Relaxed structures: Pt(001) on BeO(11−20) (wurtzite structure)

The metal film is strained to fit the substrate, and the learned potential PET-MAD placed it. DFT then relaxed the substrate's upper half and the film's two nearest planes, with the rest of the film rigid.

The substrate's slab alone (70 Be and 70 O atoms), relaxed in r2SCAN+rVV10:
140
Lattice="-4.6535 -8.7249 0 9.3069 -4.3624 0 0 0 27.1219" pbc="T T F"
O 1.571 -10.339 5.502
O -1.571 -8.158 5.5
O 3.082 -8.158 5.5
O -3.082 -5.976 5.502
O 1.571 -5.976 5.502
O 6.225 -5.976 5.502
O -1.571 -3.795 5.5
O 3.082 -3.795 5.5
O 7.736 -3.795 5.5
O 1.571 -1.614 5.502
Be 2.936 -11.017 5.68
Be -2.934 -8.836 5.682
Be 1.719 -8.836 5.682
Be 6.373 -8.836 5.682
Be -1.718 -6.655 5.68
Be 2.936 -6.655 5.68
Be 7.589 -6.655 5.68
Be 1.719 -4.474 5.682
Be 6.373 -4.474 5.682
Be 2.936 -2.292 5.68
Be 0.76 -10.906 6.768
Be 5.413 -10.906 6.768
O -0.779 -10.373 6.801
O 3.874 -10.373 6.801
Be -0.759 -8.725 6.768
Be 3.894 -8.725 6.768
O -3.874 -8.192 6.801
O 0.78 -8.192 6.801
O 5.433 -8.192 6.801
Be 0.76 -6.544 6.768
Be 5.413 -6.544 6.768
O -0.779 -6.011 6.801
O 3.874 -6.011 6.801
Be -0.759 -4.362 6.768
Be 3.894 -4.362 6.768
Be 8.547 -4.362 6.768
O 0.78 -3.83 6.801
O 5.433 -3.829 6.801
Be 0.76 -2.181 6.768
O -0.779 -1.649 6.801
Be 3.099 -10.914 8.177
O 1.545 -10.379 8.164
Be -3.098 -8.733 8.178
Be 1.555 -8.733 8.178
Be 6.209 -8.733 8.178
O -1.545 -8.197 8.163
O 3.109 -8.197 8.163
Be -1.554 -6.552 8.177
Be 3.099 -6.552 8.177
Be 7.752 -6.552 8.177
O -3.108 -6.016 8.164
O 1.545 -6.016 8.164
O 6.199 -6.016 8.164
Be 1.555 -4.371 8.178
Be 6.209 -4.371 8.178
O -1.545 -3.835 8.163
O 3.109 -3.835 8.163
O 7.762 -3.835 8.163
Be 3.099 -2.189 8.177
O 1.545 -1.654 8.164
Be 0.776 -10.911 9.509
Be 5.429 -10.911 9.509
O -0.775 -10.378 9.509
O 3.878 -10.378 9.509
Be -0.775 -8.73 9.509
Be 3.878 -8.73 9.509
O -3.878 -8.196 9.509
O 0.776 -8.196 9.509
O 5.429 -8.196 9.509
Be 0.776 -6.549 9.509
Be 5.429 -6.549 9.509
O -0.775 -6.015 9.509
O 3.878 -6.015 9.509
Be -0.776 -4.368 9.509
Be 3.878 -4.368 9.509
Be 8.531 -4.368 9.509
O 0.776 -3.834 9.509
O 5.429 -3.834 9.509
Be 0.776 -2.186 9.509
O -0.775 -1.653 9.509
Be 3.099 -10.914 10.84
Be -3.099 -8.733 10.841
Be 1.555 -8.733 10.841
Be 6.208 -8.733 10.841
Be -1.555 -6.552 10.84
Be 3.099 -6.551 10.84
Be 7.752 -6.551 10.84
Be 1.555 -4.37 10.841
Be 6.208 -4.37 10.841
Be 3.099 -2.189 10.84
O 1.545 -10.379 10.855
O -1.545 -8.198 10.855
O 3.109 -8.198 10.855
O -3.108 -6.016 10.855
O 1.545 -6.016 10.855
O 6.199 -6.016 10.855
O -1.545 -3.835 10.855
O 3.109 -3.835 10.855
O 7.762 -3.835 10.855
O 1.545 -1.654 10.855
Be 0.76 -10.907 12.25
Be 5.414 -10.907 12.25
O -0.779 -10.374 12.217
O 3.874 -10.374 12.217
Be -0.76 -8.726 12.25
Be 3.893 -8.726 12.25
O -3.874 -8.192 12.217
O 0.779 -8.192 12.217
O 5.433 -8.192 12.217
Be 0.76 -6.544 12.25
Be 5.414 -6.544 12.25
O -0.779 -6.011 12.217
O 3.874 -6.011 12.217
Be -0.76 -4.363 12.25
Be 3.893 -4.363 12.25
Be 8.547 -4.363 12.25
O 0.779 -3.83 12.217
O 5.433 -3.83 12.217
Be 0.76 -2.182 12.25
O -0.779 -1.649 12.217
Be 2.934 -11.019 13.334
Be -2.933 -8.838 13.334
Be 1.721 -8.838 13.334
Be 6.374 -8.838 13.334
Be -1.719 -6.657 13.334
Be 2.934 -6.657 13.334
Be 7.588 -6.657 13.334
Be 1.721 -4.476 13.334
Be 6.374 -4.476 13.334
Be 2.934 -2.294 13.334
O 1.572 -10.339 13.517
O -1.572 -8.159 13.517
O 3.082 -8.159 13.517
O -3.082 -5.977 13.517
O 1.572 -5.977 13.517
O 6.225 -5.977 13.517
O -1.572 -3.796 13.517
O 3.082 -3.796 13.517
O 7.735 -3.796 13.517
O 1.572 -1.615 13.517

The strained film alone (52 Pt atoms), relaxed in r2SCAN+rVV10:
52
Lattice="-4.6535 -8.7249 0 9.3069 -4.3624 0 0 0 27.1219" pbc="T T F"
Pt 2.275 -11.027 15.904
Pt -1.663 -10.02 15.904
Pt 4.78 -9.685 15.904
Pt 0.843 -8.678 15.904
Pt -3.095 -7.671 15.904
Pt 3.349 -7.336 15.904
Pt -0.589 -6.329 15.904
Pt 5.854 -5.993 15.904
Pt 1.917 -4.987 15.904
Pt 8.36 -4.651 15.904
Pt -2.021 -3.98 15.904
Pt 4.422 -3.644 15.904
Pt 0.485 -2.638 15.904
Pt 4.245 -11.529 17.798
Pt 0.307 -10.523 17.798
Pt 2.813 -9.18 17.798
Pt -1.125 -8.174 17.798
Pt 5.318 -7.838 17.798
Pt 1.381 -6.831 17.798
Pt 7.824 -6.496 17.798
Pt -2.557 -5.825 17.798
Pt 3.886 -5.489 17.798
Pt -0.051 -4.482 17.798
Pt 6.392 -4.147 17.798
Pt 2.455 -3.14 17.798
Pt 1.023 -0.791 17.798
Pt 2.278 -11.024 19.713
Pt -1.66 -10.018 19.713
Pt 4.784 -9.682 19.713
Pt 0.846 -8.675 19.713
Pt -3.092 -7.668 19.713
Pt 3.352 -7.333 19.713
Pt -0.586 -6.326 19.713
Pt 5.857 -5.991 19.713
Pt 1.92 -4.984 19.713
Pt 8.363 -4.648 19.713
Pt -2.018 -3.977 19.713
Pt 4.426 -3.642 19.713
Pt 0.488 -2.635 19.713
Pt 4.246 -11.528 21.676
Pt 0.309 -10.521 21.676
Pt 2.815 -9.179 21.676
Pt -1.123 -8.172 21.676
Pt 5.32 -7.836 21.676
Pt 1.383 -6.83 21.676
Pt 7.826 -6.494 21.676
Pt -2.555 -5.823 21.676
Pt 3.889 -5.487 21.676
Pt -0.049 -4.481 21.676
Pt 6.394 -4.145 21.676
Pt 2.457 -3.138 21.676
Pt 1.025 -0.789 21.676
